Relaxed structures: SbS

Shear strain was applied to SbS between [11-20] and [0001]. The strain is the decrease of the right angle between them, in hundredths of a radian. Only the atoms relaxed in the strained cells.

SbS (P-3m1), relaxed in vdW-DF3-opt1 (Quantum ESPRESSO):
{"group": "P-3m1", "cell": {"a": 3.982, "c": 21.802}, "sites": [["S", "2c", 0, 0, 0.3487], ["S", "2d", "1/3", "2/3", 0.0583], ["S", "2d", "1/3", "2/3", 0.7965], ["Sb", "2c", 0, 0, 0.1217], ["Sb", "2d", "1/3", "2/3", 0.2828], ["Sb", "2d", "1/3", "2/3", 0.5386]]}

SbS (P-3m1), relaxed in vdW-DF-C09 (SIESTA):
{"group": "P-3m1", "cell": {"a": 4.015, "c": 21.448}, "sites": [["S", "2c", 0, 0, 0.3509], ["S", "2d", "1/3", "2/3", 0.0541], ["S", "2d", "1/3", "2/3", 0.7974], ["Sb", "2c", 0, 0, 0.1197], ["Sb", "2d", "1/3", "2/3", 0.283], ["Sb", "2d", "1/3", "2/3", 0.5397]]}

SbS (P-3m1), +0.75% shear strain between [11-20] and [0001], relaxed in r2SCAN+D3(BJ) (our DFT code):
{"group": "P-1", "cell": {"a": 3.954, "b": 3.954, "c": 22.661, "alpha": 90.22, "beta": 90.22, "gamma": 120.0}, "sites": [["S", "2i", 0.0049, 0.0048, 0.3404], ["S", "2i", 0.3283, 0.6615, 0.0612], ["S", "2i", 0.3335, 0.667, 0.7991], ["Sb", "2i", 0.0029, 0.0031, 0.878], ["Sb", "2i", 0.333, 0.6662, 0.5368], ["Sb", "2i", 0.3362, 0.6695, 0.278]]}

SbS (P-3m1), +0.75% shear strain between [11-20] and [0001], relaxed in rVV10 (our DFT code):
{"group": "P-1", "cell": {"a": 4.053, "b": 4.053, "c": 22.287, "alpha": 90.21, "beta": 90.21, "gamma": 120.0}, "sites": [["S", "2i", 0.0043, 0.0043, 0.3459], ["S", "2i", 0.3292, 0.6624, 0.0581], ["S", "2i", 0.3334, 0.6668, 0.7978], ["Sb", "2i", 0.0022, 0.0023, 0.8797], ["Sb", "2i", 0.3331, 0.6667, 0.5379], ["Sb", "2i", 0.3359, 0.6692, 0.2815]]}

SbS (P-3m1), +0.75% shear strain between [11-20] and [0001], relaxed in vdW-DF-C09 (SIESTA):
{"group": "P-1", "cell": {"a": 4.015, "b": 4.015, "c": 21.447, "alpha": 90.21, "beta": 90.21, "gamma": 120.0}, "sites": [["S", "2i", 0.0042, 0.0041, 0.3509], ["S", "2i", 0.3299, 0.6631, 0.0542], ["S", "2i", 0.3332, 0.6667, 0.7974], ["Sb", "2i", 0.0015, 0.0017, 0.8803], ["Sb", "2i", 0.3333, 0.6663, 0.5397], ["Sb", "2i", 0.3362, 0.6693, 0.283]]}

SbS (P-3m1), +1.5% shear strain between [11-20] and [0001], relaxed in r2SCAN+D3(BJ) (our DFT code):
{"group": "P-1", "cell": {"a": 3.954, "b": 3.954, "c": 22.662, "alpha": 90.43, "beta": 90.43, "gamma": 120.0}, "sites": [["S", "2i", 0.0089, 0.0084, 0.3404], ["S", "2i", 0.3227, 0.6551, 0.0613], ["S", "2i", 0.3344, 0.6684, 0.7991], ["Sb", "2i", 0.0066, 0.0077, 0.8779], ["Sb", "2i", 0.3344, 0.6677, 0.5368], ["Sb", "2i", 0.338, 0.6707, 0.278]]}

SbS (P-3m1), +1.5% shear strain between [11-20] and [0001], relaxed in rVV10 (our DFT code):
{"group": "P-1", "cell": {"a": 4.053, "b": 4.053, "c": 22.287, "alpha": 90.43, "beta": 90.43, "gamma": 120.0}, "sites": [["S", "2i", 0.0075, 0.0068, 0.346], ["S", "2i", 0.3241, 0.6563, 0.0583], ["S", "2i", 0.3345, 0.6687, 0.7977], ["Sb", "2i", 0.0058, 0.0073, 0.8796], ["Sb", "2i", 0.3342, 0.6677, 0.5379], ["Sb", "2i", 0.3369, 0.6693, 0.2816]]}

SbS (P-3m1), +1.5% shear strain between [11-20] and [0001], relaxed in vdW-DF-C09 (SIESTA):
{"group": "P-1", "cell": {"a": 4.015, "b": 4.015, "c": 21.447, "alpha": 90.43, "beta": 90.43, "gamma": 120.0}, "sites": [["S", "2i", 0.0072, 0.0077, 0.3507], ["S", "2i", 0.326, 0.6591, 0.0542], ["S", "2i", 0.3337, 0.6669, 0.7975], ["Sb", "2i", 0.0043, 0.004, 0.8803], ["Sb", "2i", 0.3344, 0.6674, 0.5398], ["Sb", "2i", 0.337, 0.6713, 0.2829]]}

SbS (P-3m1), +2.25% shear strain between [11-20] and [0001], relaxed in r2SCAN+D3(BJ) (our DFT code):
{"group": "P-1", "cell": {"a": 3.954, "b": 3.954, "c": 22.662, "alpha": 90.65, "beta": 90.65, "gamma": 120.0}, "sites": [["S", "2i", 0.0139, 0.0116, 0.3404], ["S", "2i", 0.318, 0.6482, 0.0613], ["S", "2i", 0.3344, 0.6704, 0.799], ["Sb", "2i", 0.0086, 0.0127, 0.8779], ["Sb", "2i", 0.3357, 0.6695, 0.5368], ["Sb", "2i", 0.3416, 0.6718, 0.2781]]}

SbS (P-3m1), +2.25% shear strain between [11-20] and [0001], relaxed in rVV10 (our DFT code):
{"group": "P-1", "cell": {"a": 4.053, "b": 4.053, "c": 22.288, "alpha": 90.64, "beta": 90.64, "gamma": 120.0}, "sites": [["S", "2i", 0.012, 0.0109, 0.3461], ["S", "2i", 0.3204, 0.6516, 0.0584], ["S", "2i", 0.3344, 0.6692, 0.7976], ["Sb", "2i", 0.0071, 0.0097, 0.8795], ["Sb", "2i", 0.3356, 0.6692, 0.5379], ["Sb", "2i", 0.34, 0.6717, 0.2817]]}

SbS (P-3m1), +2.25% shear strain between [11-20] and [0001], relaxed in vdW-DF3-opt1 (Quantum ESPRESSO):
{"group": "P-1", "cell": {"a": 3.982, "b": 3.982, "c": 21.803, "alpha": 90.64, "beta": 90.64, "gamma": 120.0}, "sites": [["S", "2i", 0.0093, 0.0074, 0.3488], ["S", "2i", 0.3177, 0.6482, 0.0585], ["S", "2i", 0.337, 0.6726, 0.7963], ["Sb", "2i", 0.0097, 0.0133, 0.878], ["Sb", "2i", 0.3355, 0.6699, 0.5386], ["Sb", "2i", 0.3376, 0.6682, 0.2829]]}

SbS (P-3m1), +2.25% shear strain between [11-20] and [0001], relaxed in vdW-DF-C09 (SIESTA):
{"group": "P-1", "cell": {"a": 4.015, "b": 4.015, "c": 21.448, "alpha": 90.64, "beta": 90.64, "gamma": 120.0}, "sites": [["S", "2i", 0.0102, 0.0099, 0.3507], ["S", "2i", 0.322, 0.654, 0.0543], ["S", "2i", 0.3343, 0.6685, 0.7974], ["Sb", "2i", 0.0065, 0.008, 0.8802], ["Sb", "2i", 0.3355, 0.6689, 0.5397], ["Sb", "2i", 0.3386, 0.6713, 0.2829]]}
